Relaxed structures: CaGeN

A uniaxial stress strained CaGeN along [001]. Positive strain is tensile. Indices refer to the conventional cell of the ordered crystal (P4/nmm). The atoms and the rest of the lattice relaxed, so that the only stress is the imposed one.

CaGeN (P4/nmm), relaxed in HISS (our DFT code):
{"group": "P4/nmm", "origin": 2, "cell": {"a": 3.62, "c": 7.168}, "sites": [["Ca", "2c", 0.25, 0.25, 0.8462], ["Ge", "2c", 0.25, 0.25, 0.4311], ["N", "2c", 0.25, 0.25, 0.1782]]}

CaGeN (P4/nmm), relaxed in WC (SIESTA):
{"group": "P4/nmm", "origin": 2, "cell": {"a": 3.624, "c": 7.193}, "sites": [["Ca", "2c", 0.25, 0.25, 0.846], ["Ge", "2c", 0.25, 0.25, 0.4323], ["N", "2c", 0.25, 0.25, 0.1728]]}

CaGeN (P4/nmm), +1% uniaxial strain along [001], relaxed in r2SCAN (our DFT code):
{"group": "P4/nmm", "origin": 2, "cell": {"a": 3.637, "c": 7.241}, "sites": [["Ca", "2c", 0.25, 0.25, 0.8449], ["Ge", "2c", 0.25, 0.25, 0.4308], ["N", "2c", 0.25, 0.25, 0.1767]]}

CaGeN (P4/nmm), +1% uniaxial strain along [001], relaxed in PBEsol (our DFT code):
{"group": "P4/nmm", "origin": 2, "cell": {"a": 3.608, "c": 7.217}, "sites": [["Ca", "2c", 0.25, 0.25, 0.8454], ["Ge", "2c", 0.25, 0.25, 0.4309], ["N", "2c", 0.25, 0.25, 0.1751]]}

CaGeN (P4/nmm), +1% uniaxial strain along [001], relaxed in HSE06 (our DFT code):
{"group": "P4/nmm", "origin": 2, "cell": {"a": 3.63, "c": 7.262}, "sites": [["Ca", "2c", 0.25, 0.25, 0.8457], ["Ge", "2c", 0.25, 0.25, 0.4306], ["N", "2c", 0.25, 0.25, 0.1777]]}

CaGeN (P4/nmm), +1% uniaxial strain along [001], relaxed in HISS (our DFT code):
{"group": "P4/nmm", "origin": 2, "cell": {"a": 3.613, "c": 7.24}, "sites": [["Ca", "2c", 0.25, 0.25, 0.8461], ["Ge", "2c", 0.25, 0.25, 0.431], ["N", "2c", 0.25, 0.25, 0.1795]]}

CaGeN (P4/nmm), +2% uniaxial strain along [001], relaxed in r2SCAN (our DFT code):
{"group": "P4/nmm", "origin": 2, "cell": {"a": 3.631, "c": 7.312}, "sites": [["Ca", "2c", 0.25, 0.25, 0.8448], ["Ge", "2c", 0.25, 0.25, 0.4306], ["N", "2c", 0.25, 0.25, 0.1779]]}

CaGeN (P4/nmm), +2% uniaxial strain along [001], relaxed in PBEsol (our DFT code):
{"group": "P4/nmm", "origin": 2, "cell": {"a": 3.602, "c": 7.288}, "sites": [["Ca", "2c", 0.25, 0.25, 0.8454], ["Ge", "2c", 0.25, 0.25, 0.4306], ["N", "2c", 0.25, 0.25, 0.1762]]}

CaGeN (P4/nmm), +2% uniaxial strain along [001], relaxed in HSE06 (our DFT code):
{"group": "P4/nmm", "origin": 2, "cell": {"a": 3.623, "c": 7.334}, "sites": [["Ca", "2c", 0.25, 0.25, 0.8454], ["Ge", "2c", 0.25, 0.25, 0.4304], ["N", "2c", 0.25, 0.25, 0.179]]}

CaGeN (P4/nmm), +2% uniaxial strain along [001], relaxed in HISS (our DFT code):
{"group": "P4/nmm", "origin": 2, "cell": {"a": 3.606, "c": 7.311}, "sites": [["Ca", "2c", 0.25, 0.25, 0.8459], ["Ge", "2c", 0.25, 0.25, 0.4308], ["N", "2c", 0.25, 0.25, 0.1808]]}

CaGeN (P4/nmm), +3% uniaxial strain along [001], relaxed in r2SCAN (our DFT code):
{"group": "P4/nmm", "origin": 2, "cell": {"a": 3.624, "c": 7.384}, "sites": [["Ca", "2c", 0.25, 0.25, 0.8445], ["Ge", "2c", 0.25, 0.25, 0.4304], ["N", "2c", 0.25, 0.25, 0.1791]]}

CaGeN (P4/nmm), +3% uniaxial strain along [001], relaxed in PBEsol (our DFT code):
{"group": "P4/nmm", "origin": 2, "cell": {"a": 3.595, "c": 7.36}, "sites": [["Ca", "2c", 0.25, 0.25, 0.8452], ["Ge", "2c", 0.25, 0.25, 0.4303], ["N", "2c", 0.25, 0.25, 0.1774]]}

CaGeN (P4/nmm), +3% uniaxial strain along [001], relaxed in HSE06 (our DFT code):
{"group": "P4/nmm", "origin": 2, "cell": {"a": 3.616, "c": 7.406}, "sites": [["Ca", "2c", 0.25, 0.25, 0.845], ["Ge", "2c", 0.25, 0.25, 0.4304], ["N", "2c", 0.25, 0.25, 0.1803]]}

CaGeN (P4/nmm), +3% uniaxial strain along [001], relaxed in HISS (our DFT code):
{"group": "P4/nmm", "origin": 2, "cell": {"a": 3.599, "c": 7.383}, "sites": [["Ca", "2c", 0.25, 0.25, 0.8454], ["Ge", "2c", 0.25, 0.25, 0.4308], ["N", "2c", 0.25, 0.25, 0.1822]]}

CaGeN (P4/nmm), +3% uniaxial strain along [001], relaxed in WC (SIESTA):
{"group": "P4/nmm", "origin": 2, "cell": {"a": 3.606, "c": 7.408}, "sites": [["Ca", "2c", 0.25, 0.25, 0.8462], ["Ge", "2c", 0.25, 0.25, 0.4312], ["N", "2c", 0.25, 0.25, 0.1758]]}

CaGeN (P4/nmm), +3% uniaxial strain along [001], other dimensions held, relaxed in r2SCAN (our DFT code):
{"group": "P4/nmm", "origin": 2, "cell": {"a": 3.644, "c": 7.384}, "sites": [["Ca", "2c", 0.25, 0.25, 0.8445], ["Ge", "2c", 0.25, 0.25, 0.4301], ["N", "2c", 0.25, 0.25, 0.1789]]}

CaGeN (P4/nmm), +3% uniaxial strain along [001], other dimensions held, relaxed in PBEsol (our DFT code):
{"group": "P4/nmm", "origin": 2, "cell": {"a": 3.615, "c": 7.36}, "sites": [["Ca", "2c", 0.25, 0.25, 0.8452], ["Ge", "2c", 0.25, 0.25, 0.43], ["N", "2c", 0.25, 0.25, 0.1772]]}

CaGeN (P4/nmm), +3% uniaxial strain along [001], other dimensions held, relaxed in HSE06 (our DFT code):
{"group": "P4/nmm", "origin": 2, "cell": {"a": 3.637, "c": 7.406}, "sites": [["Ca", "2c", 0.25, 0.25, 0.8451], ["Ge", "2c", 0.25, 0.25, 0.43], ["N", "2c", 0.25, 0.25, 0.18]]}

CaGeN (P4/nmm), +3% uniaxial strain along [001], other dimensions held, relaxed in HISS (our DFT code):
{"group": "P4/nmm", "origin": 2, "cell": {"a": 3.62, "c": 7.383}, "sites": [["Ca", "2c", 0.25, 0.25, 0.8454], ["Ge", "2c", 0.25, 0.25, 0.4305], ["N", "2c", 0.25, 0.25, 0.182]]}
